Relaxed structures from a DFT study of these cases:
- the Al-N pair (Al on Cu's site and interstitial N) in Cu (Fm-3m); 108-site supercell
- Al on Cu's site in Cu (Fm-3m); 108-site supercell
- interstitial N in Cu (Fm-3m); 108-site supercell

They can include metastable forms, forms that only their symmetry keeps from distorting, and reference structures, such as a clean host or a free molecule. Many lattices were held, and may come from another functional. Learned potentials proposed many of the starting structures, and made any amorphous part.

A supercell with Al in place of Cu and interstitial N (1 Al, 107 Cu and 1 N atoms), relaxed in r2SCAN:
109
Lattice="0 0 10.7158 10.7158 0 0 0 10.7158 0" pbc="T T T"
N 7.144 0 1.688
Cu 1.786 0 1.786
Cu 5.207 0 1.812
Cu 9.081 0 1.812
Cu 0.03 1.813 1.787
Cu 3.542 1.813 1.787
Cu 7.144 1.937 1.812
Cu 1.786 3.586 1.787
Cu 5.331 3.601 1.787
Cu 8.957 3.601 1.787
Cu 0.014 5.358 1.787
Cu 3.558 5.358 1.787
Cu 7.144 5.358 1.786
Cu 1.786 7.13 1.787
Cu 5.331 7.114 1.787
Cu 8.957 7.114 1.787
Cu 7.144 8.779 1.812
Cu 0.03 8.903 1.787
Cu 3.542 8.903 1.787
Cu 0.035 0 3.6
Cu 3.537 0 3.6
Cu 7.144 0 3.649
Cu 1.786 1.802 3.587
Cu 5.327 1.817 3.599
Cu 8.96 1.817 3.599
Cu 0.013 3.585 3.58
Cu 3.559 3.585 3.58
Cu 7.144 3.607 3.6
Cu 1.786 5.358 3.578
Cu 5.342 5.358 3.587
Cu 8.946 5.358 3.587
Cu 0.013 7.131 3.58
Cu 3.559 7.131 3.58
Cu 7.144 7.109 3.6
Cu 1.786 8.914 3.587
Cu 5.327 8.899 3.599
Cu 8.96 8.899 3.599
Cu 1.786 0 5.373
Cu 5.344 0 5.369
Cu 8.944 0 5.369
Cu 0.011 1.796 5.368
Cu 3.561 1.796 5.368
Cu 7.144 1.8 5.369
Cu 1.786 3.581 5.365
Cu 5.348 3.583 5.368
Cu 8.94 3.583 5.368
Cu 0.009 5.358 5.365
Cu 3.563 5.358 5.365
Cu 7.144 5.358 5.373
Cu 1.786 7.135 5.365
Cu 5.348 7.132 5.368
Cu 8.94 7.132 5.368
Cu 0.011 8.92 5.368
Cu 3.561 8.92 5.368
Cu 7.144 8.916 5.369
Cu 0.009 0 7.135
Cu 3.563 0 7.135
Cu 7.144 0 7.136
Cu 1.786 1.794 7.139
Cu 5.345 1.798 7.14
Cu 8.942 1.798 7.14
Cu 0.009 3.581 7.141
Cu 3.563 3.581 7.141
Cu 7.144 3.581 7.135
Cu 1.786 5.358 7.14
Cu 5.35 5.358 7.139
Cu 8.938 5.358 7.139
Cu 0.009 7.134 7.141
Cu 3.563 7.134 7.141
Cu 7.144 7.135 7.135
Cu 1.786 8.922 7.139
Cu 5.345 8.917 7.14
Cu 8.942 8.917 7.14
Cu 1.786 0 8.911
Cu 5.32 0 8.905
Cu 8.968 0 8.905
Cu 0.017 1.8 8.914
Cu 3.555 1.8 8.914
Cu 7.144 1.824 8.905
Cu 1.786 3.582 8.919
Cu 5.344 3.589 8.914
Cu 8.944 3.589 8.914
Cu 0.01 5.358 8.919
Cu 3.562 5.358 8.919
Cu 7.144 5.358 8.911
Cu 1.786 7.134 8.919
Cu 5.344 7.127 8.914
Cu 8.944 7.127 8.914
Cu 0.017 8.916 8.914
Cu 3.555 8.916 8.914
Cu 7.144 8.892 8.905
Al 7.144 0 10.552
Cu 0.031 0 10.695
Cu 3.541 0 10.695
Cu 1.786 1.801 10.703
Cu 5.32 1.824 10.687
Cu 8.968 1.824 10.687
Cu 0.017 3.589 10.707
Cu 3.555 3.589 10.707
Cu 7.144 3.603 10.695
Cu 1.786 5.358 10.706
Cu 5.342 5.358 10.703
Cu 8.945 5.358 10.703
Cu 0.017 7.127 10.707
Cu 3.555 7.127 10.707
Cu 7.144 7.113 10.695
Cu 1.786 8.914 10.703
Cu 5.32 8.892 10.687
Cu 8.968 8.892 10.687

A supercell with Al in place of Cu and interstitial N (1 Al, 107 Cu and 1 N atoms), relaxed in r2SCAN:
109
Lattice="0 0 10.7158 10.7158 0 0 0 10.7158 0" pbc="T T T"
Cu 1.82 0.021 1.789
Cu 5.327 0.022 1.796
Cu 8.928 0.117 1.784
Cu 0.023 1.808 1.789
Cu 3.572 1.801 1.791
Cu 7.122 1.817 1.796
Cu 1.797 3.572 1.79
Cu 5.343 3.572 1.791
Cu 8.934 3.571 1.79
Cu 0.024 5.329 1.787
Cu 3.572 5.347 1.79
Cu 7.122 5.323 1.789
Cu 8.926 6.998 1.782
Cu 1.814 7.12 1.787
Cu 5.336 7.12 1.789
Cu 0.146 8.934 1.782
Cu 3.572 8.926 1.79
Cu 7.027 8.932 1.784
N 8.959 8.901 1.815
Cu 0.027 0.024 3.599
Cu 3.572 0.013 3.591
Cu 7.118 0.026 3.608
Cu 1.795 1.796 3.581
Cu 5.344 1.8 3.587
Cu 8.933 1.808 3.595
Cu 0.015 3.571 3.587
Cu 3.569 3.575 3.581
Cu 7.131 3.572 3.591
Cu 5.348 5.349 3.581
Cu 8.931 5.329 3.596
Cu 1.793 5.351 3.578
Cu 0.023 7.121 3.595
Cu 3.572 7.129 3.587
Cu 7.12 7.117 3.599
Cu 1.814 8.929 3.596
Cu 5.336 8.927 3.595
Cu 8.926 8.934 3.718
Cu 1.795 0.006 5.367
Cu 5.344 0.008 5.372
Cu 8.933 0.021 5.392
Cu 0.009 1.796 5.367
Cu 3.566 1.797 5.364
Cu 7.135 1.8 5.372
Cu 1.79 3.576 5.362
Cu 5.347 3.578 5.364
Cu 8.934 3.572 5.369
Cu 7.138 5.349 5.367
Cu 0.006 5.351 5.365
Cu 3.568 5.353 5.362
Cu 1.793 7.137 5.365
Cu 5.348 7.135 5.367
Cu 8.931 7.12 5.386
Cu 0.024 8.929 5.386
Cu 3.572 8.926 5.369
Cu 7.122 8.926 5.392
Cu 0.019 0.013 7.144
Cu 3.563 0.006 7.135
Cu 7.128 0.015 7.141
Cu 1.792 1.797 7.138
Cu 5.341 1.803 7.136
Cu 8.935 1.801 7.144
Cu 0.01 3.575 7.14
Cu 3.564 3.579 7.136
Cu 7.138 3.581 7.135
Cu 8.934 5.347 7.144
Cu 1.79 5.353 7.14
Cu 5.347 5.352 7.138
Cu 0.015 7.129 7.144
Cu 3.569 7.134 7.14
Cu 7.131 7.125 7.144
Cu 1.797 8.926 7.144
Cu 5.343 8.925 7.144
Cu 8.934 8.926 7.144
Cu 1.8 0.008 8.916
Cu 5.327 0.014 8.899
Cu 8.94 0.022 8.899
Cu 0.015 1.8 8.916
Cu 3.564 1.803 8.913
Cu 7.13 1.817 8.899
Cu 1.792 3.578 8.919
Cu 5.341 3.58 8.913
Cu 8.935 3.572 8.915
Cu 0.009 5.349 8.92
Cu 7.135 5.344 8.916
Cu 3.566 5.352 8.919
Cu 1.795 7.135 8.92
Cu 5.344 7.129 8.916
Cu 8.933 7.12 8.908
Cu 0.023 8.927 8.908
Cu 3.572 8.925 8.915
Cu 7.122 8.92 8.899
Cu 8.928 8.932 10.599
Cu 0.036 0.026 10.69
Cu 3.569 0.015 10.7
Al 7.095 0.049 10.667
Cu 1.8 1.8 10.707
Cu 5.327 1.817 10.702
Cu 8.94 1.817 10.694
Cu 0.019 3.572 10.703
Cu 3.563 3.581 10.71
Cu 7.128 3.574 10.7
Cu 1.795 5.349 10.71
Cu 5.344 5.344 10.707
Cu 8.933 5.323 10.694
Cu 0.027 7.117 10.692
Cu 3.572 7.125 10.703
Cu 7.118 7.108 10.69
Cu 1.82 8.926 10.694
Cu 5.327 8.92 10.694

A supercell with Al in place of Cu and interstitial N (1 Al, 107 Cu and 1 N atoms), relaxed in r2SCAN:
109
Lattice="0 0 10.7158 10.7158 0 0 0 10.7158 0" pbc="T T T"
Al 7.167 0 0.026
Cu 10.692 0 0.022
Cu 1.756 1.817 0.027
Cu 5.372 1.823 0.028
Cu 8.942 1.81 0.015
Cu 3.566 3.602 0.021
Cu 7.155 3.589 0.008
Cu 10.709 3.589 0.009
Cu 1.772 5.358 0.014
Cu 5.368 5.358 0.014
Cu 8.934 5.358 0.006
Cu 3.566 7.114 0.021
Cu 7.155 7.127 0.008
Cu 10.709 7.127 0.009
Cu 1.756 8.899 0.027
Cu 5.372 8.893 0.028
Cu 8.942 8.906 0.015
Cu 3.566 0 0.123
Cu 1.763 0 1.813
Cu 5.365 0 1.824
Cu 8.942 0 1.809
Cu 3.567 1.81 1.813
Cu 7.154 1.807 1.807
Cu 10.71 1.801 1.803
Cu 1.778 3.586 1.799
Cu 5.361 3.587 1.8
Cu 8.934 3.586 1.799
Cu 3.568 5.358 1.799
Cu 7.151 5.358 1.798
Cu 10.711 5.358 1.798
Cu 1.778 7.13 1.799
Cu 5.361 7.129 1.8
Cu 8.934 7.13 1.799
Cu 3.567 8.906 1.813
Cu 7.154 8.908 1.807
Cu 10.71 8.915 1.803
Cu 3.565 0 3.577
Cu 7.155 0 3.575
Cu 10.71 0 3.577
Cu 1.774 1.802 3.576
Cu 5.366 1.805 3.574
Cu 8.934 1.798 3.575
Cu 3.569 3.585 3.574
Cu 7.151 3.586 3.576
Cu 10.712 3.583 3.577
Cu 1.78 5.358 3.576
Cu 5.361 5.358 3.574
Cu 8.933 5.358 3.576
Cu 3.569 7.131 3.574
Cu 7.151 7.13 3.576
Cu 10.712 7.132 3.577
Cu 1.774 8.913 3.576
Cu 5.366 8.911 3.574
Cu 8.934 8.918 3.575
Cu 1.765 0 5.333
Cu 5.377 0 5.327
Cu 8.932 0 5.344
Cu 3.572 1.808 5.333
Cu 7.154 1.799 5.345
Cu 10.709 1.796 5.347
Cu 5.363 3.585 5.347
Cu 8.933 3.583 5.349
Cu 3.571 5.358 5.348
Cu 7.152 5.358 5.35
Cu 5.363 7.131 5.347
Cu 8.933 7.133 5.349
Cu 3.572 8.908 5.333
Cu 7.154 8.917 5.345
Cu 10.709 8.92 5.347
Cu 1.781 3.583 5.35
Cu 10.712 5.358 5.352
Cu 1.781 7.133 5.35
Cu 3.571 0 7.01
Cu 7.17 0 7.115
Cu 10.693 0 7.115
Cu 1.761 1.813 7.117
Cu 5.384 1.816 7.115
Cu 8.934 1.805 7.125
Cu 3.572 3.597 7.122
Cu 7.154 3.587 7.131
Cu 10.71 3.585 7.133
Cu 1.775 5.358 7.13
Cu 5.37 5.358 7.128
Cu 8.932 5.358 7.134
Cu 3.572 7.119 7.122
Cu 7.154 7.129 7.131
Cu 10.71 7.131 7.133
Cu 1.761 8.903 7.117
Cu 5.384 8.9 7.115
Cu 8.934 8.911 7.125
Cu 1.646 0 8.929
N 3.555 0 8.919
Cu 5.477 0 8.921
Cu 8.949 0 8.916
Cu 7.171 1.814 8.919
Cu 10.69 1.813 8.924
Cu 3.573 1.916 8.932
Cu 1.765 3.598 8.928
Cu 5.377 3.601 8.927
Cu 8.933 3.586 8.926
Cu 3.57 5.358 8.928
Cu 7.156 5.358 8.925
Cu 10.707 5.358 8.927
Cu 1.765 7.118 8.928
Cu 5.377 7.115 8.927
Cu 8.933 7.13 8.926
Cu 3.573 8.8 8.932
Cu 7.171 8.902 8.919
Cu 10.69 8.903 8.924
